Relaxed surfaces of Ba2Fe2O5 (Ama2)

Miller indices refer to the conventional cell with roughly a = 9.4 Å, b = 10.0 Å, c = 5.7 Å. A slab's termination, or an adsorbate's site, needn't be the most stable one. Unless it was free, the lattice is the bulk crystal's, which may come from another functional.

A (011) slab (12 Ba, 12 Fe and 30 O atoms), relaxed in r2SCAN with the first 18 atoms held:
54
Lattice="5.747 0 0 0 9.3692 0 0 0 29.7991" pbc="T T F"
O 1.566 2.342 12.872
Fe 2.715 0.953 13.711
Fe 2.715 3.731 13.711
Ba 2.976 7.027 13.716
O 1.382 4.899 14.302
O 1.382 9.155 14.302
O 4.361 0 14.397
O 4.361 4.685 14.397
O 2.887 2.342 15.117
Ba 5.645 2.342 15.253
Fe 0.032 5.638 15.477
Fe 0.032 8.416 15.477
O 4.477 7.027 16.033
O 1.335 7.027 16.051
Ba 2.929 0 16.881
O 0.189 0.214 16.927
O 0.189 4.47 16.927
Ba 2.929 4.685 16.881
O 0.063 2.342 7.728
Ba 0.016 7.027 8.932
Fe 5.626 1.021 8.971
Fe 5.626 3.663 8.971
O 4.2 4.804 9.258
O 4.2 9.25 9.258
O 1.348 0 9.517
O 1.348 4.685 9.517
Ba 2.695 2.342 10.249
O 5.445 2.342 10.43
Fe 2.893 5.593 10.438
Fe 2.893 8.46 10.438
O 1.619 7.027 10.993
O 4.207 7.027 10.976
O 3.039 0.204 11.939
O 3.039 4.48 11.939
Ba 0.015 0.008 12.01
Ba 0.015 4.676 12.01
O 4.499 2.342 17.863
Ba 0.09 7.027 18.612
Fe 5.62 0.965 18.712
Fe 5.62 3.719 18.712
O 1.465 0.015 19.333
O 1.465 4.669 19.333
O 4.274 4.879 19.295
O 4.274 9.174 19.295
O 0.026 2.342 20.206
Ba 2.865 2.342 20.274
Fe 2.893 5.642 20.512
Fe 2.893 8.412 20.512
O 1.538 7.027 20.885
O 4.251 7.027 20.975
Ba 0.014 4.903 21.707
Ba 0.014 9.151 21.707
O 2.94 0.252 21.869
O 2.94 4.433 21.869

A (010) slab (12 Ba, 12 Fe and 30 O atoms), relaxed in r2SCAN:
54
Lattice="5.7387 0 0 0 9.3692 0 0 0 30.7383" pbc="T T F"
O 2.758 5.169 7.878
Ba 5.661 4.96 7.97
O 3.687 2.457 8.867
Fe 2.9 4.048 9.342
Ba 2.856 7.253 9.45
O 5.734 6.951 9.52
Fe 3.081 1.227 10.099
O 1.198 4.303 10.146
O 1.5 0.201 10.21
O 4.091 5.007 10.465
O 4.28 9.212 10.466
Fe 0.19 8.416 10.911
Fe 0.111 5.559 11.092
Ba 0.064 2.237 11.407
O 3.13 2.172 11.677
O 1.259 6.962 11.788
Ba 2.814 4.538 12.838
O 5.659 4.635 12.82
Ba 2.807 9.192 12.945
O 5.714 9.244 12.866
O 1.184 2.257 13.824
Ba 0.029 6.931 14.374
O 2.833 6.93 14.639
Fe 0.129 0.838 14.655
Fe 0.128 3.628 14.655
O 4.191 0.105 15.244
O 4.189 4.379 15.203
O 1.322 4.789 15.494
O 1.32 9.063 15.535
O 5.702 2.245 16.099
Fe 2.998 5.522 16.083
Fe 2.997 8.313 16.084
Ba 2.898 2.246 16.364
O 4.054 6.942 16.915
Ba 5.676 4.507 17.793
O 2.845 4.559 17.872
Ba 5.683 9.223 17.901
O 2.79 9.32 17.918
O 4.128 2.277 18.951
O 0.261 6.857 19.061
Ba 2.933 6.921 19.331
Fe 2.98 0.874 19.646
Fe 3.059 3.731 19.828
O 1.221 0.322 20.273
O 1.41 4.527 20.272
O 4.369 4.885 20.529
Fe 0.211 5.911 20.64
O 4.068 8.988 20.592
O 2.865 2.266 21.219
Ba 5.726 2.569 21.288
Fe 0.03 8.733 21.396
O 0.818 7.142 21.871
Ba 2.792 0.275 22.768
O 5.627 0.484 22.861

A (111) slab (12 Ba, 12 Fe and 30 O atoms), relaxed in r2SCAN with the first 22 atoms held:
54
Lattice="5.747 0 0 2.8652 10.6068 0 0 0 29.1154" pbc="T T F"
Ba 0.048 0.039 12.291
O 1.479 5.341 12.292
O 4.247 5.575 12.309
O 3.055 0.207 12.431
Ba 5.841 7.73 12.788
Fe 2.898 5.677 13.693
O 1.566 1.656 14.239
Fe 2.715 0.036 14.329
O 4.247 9.334 14.304
O 3.055 3.966 14.426
Ba 5.795 4.177 14.487
O 7.226 9.479 14.488
O 7.342 6.643 14.835
O 4.2 6.635 14.851
Fe 2.898 8.131 14.996
Fe 2.715 2.49 15.632
O 2.887 0.604 16.222
Ba 5.645 0.54 16.343
O 4.361 3.01 16.684
O 1.382 3.244 16.701
Ba 5.795 8.315 16.683
O 3.055 8.483 16.823
O 3.689 7.676 8.369
Ba 2.841 10.037 8.425
O 6.166 9.548 8.867
Fe 5.177 8.054 9.377
O 4.888 4.059 9.7
Ba 2.835 5.855 9.767
O 1.426 1.39 9.981
O 4.379 1.057 10.141
Fe 5.6 2.431 10.197
O 5.997 6.615 10.204
Fe 2.759 0.085 10.397
O 4.304 9.14 10.726
Fe 5.646 4.971 11.238
O 5.677 2.949 12.006
Ba 2.77 2.818 12.095
Ba 2.967 5.422 17.145
Fe 5.771 3.345 18.15
O 7.158 9.818 18.55
Fe 2.816 8.334 18.729
O 4.42 7.159 18.837
O 5.939 1.601 18.863
Ba 2.873 2.013 18.942
O 7.262 7.011 18.927
O 4.433 4.366 19.132
O 1.354 4.339 19.189
Fe 5.778 5.811 19.479
Fe 5.236 0.194 19.912
O 3.251 9.213 20.42
Ba 5.749 8.811 20.763
O 3.83 0.669 20.916
Ba 2.919 5.668 20.858
O 5.758 6.212 21.253

A (100) slab (16 Ba, 16 Fe and 40 O atoms), relaxed in r2SCAN:
72
Lattice="5.7387 0 0 0 9.9589 0 0 0 34.5384" pbc="T T F"
Ba 0.023 3.436 7.706
O 3.325 2.521 7.833
O 0.765 5.7 8.085
Fe 2.862 1.815 9.402
Fe 5.734 6.578 9.435
O 4.169 7.507 9.8
O 1.163 2.537 9.874
O 2.731 0.12 10.259
Ba 2.714 5.091 10.283
Ba 5.634 0.021 10.435
O 1.203 7.642 10.434
O 5.433 5.033 10.549
O 4.062 2.683 10.585
Fe 2.953 8.262 10.972
Fe 0.046 3.25 11.23
O 2.859 6.839 12.463
O 4.145 9.076 12.506
O 0.05 1.768 12.572
O 1.286 4.063 12.621
Ba 2.882 1.567 12.658
Ba 0.027 6.576 12.664
Fe 3.064 8.193 13.885
Fe 0.193 3.22 13.994
O 4.244 2.634 14.724
O 1.423 7.592 14.739
O 2.846 0.003 14.931
Ba 5.699 -0.001 14.937
Ba 2.833 4.984 14.942
O 5.701 4.976 14.986
O 4.284 7.348 15.045
O 1.375 2.348 15.15
Fe 3.073 1.76 15.889
Fe 0.206 6.746 15.884
Ba 2.953 8.405 17.226
O 4.236 0.926 17.259
O 2.889 3.167 17.286
Ba 0.084 3.426 17.314
O 1.367 5.905 17.281
O 0.02 8.146 17.254
Fe 3.076 1.767 18.656
Fe 0.204 6.74 18.651
O 4.244 7.328 19.39
O 1.414 2.369 19.495
Ba 5.702 0.004 19.598
Ba 2.83 4.979 19.603
O 5.715 4.983 19.609
O 2.832 9.955 19.554
O 4.293 2.612 19.801
O 1.375 7.614 19.817
Fe 3.063 8.199 20.546
Fe 0.195 3.214 20.655
Ba 2.897 1.596 21.876
Ba 0.013 6.546 21.883
O 4.156 9.042 21.92
O 1.276 4.096 22.034
O 2.919 6.748 21.968
O 5.728 1.86 22.077
Fe 2.915 8.229 23.31
Fe 0.084 3.282 23.568
O 2.563 0.053 23.991
O 1.193 7.662 23.956
O 4.072 2.662 24.106
Ba 2.765 5 24.105
Ba 5.583 0.111 24.256
O 5.6 5.099 24.28
O 1.3 2.528 24.74
O 4.032 7.516 24.667
Fe 2.864 1.598 25.105
Fe 5.731 6.794 25.138
O 3.634 0.719 26.455
O 0.455 7.498 26.708
Ba 2.892 8.415 26.834
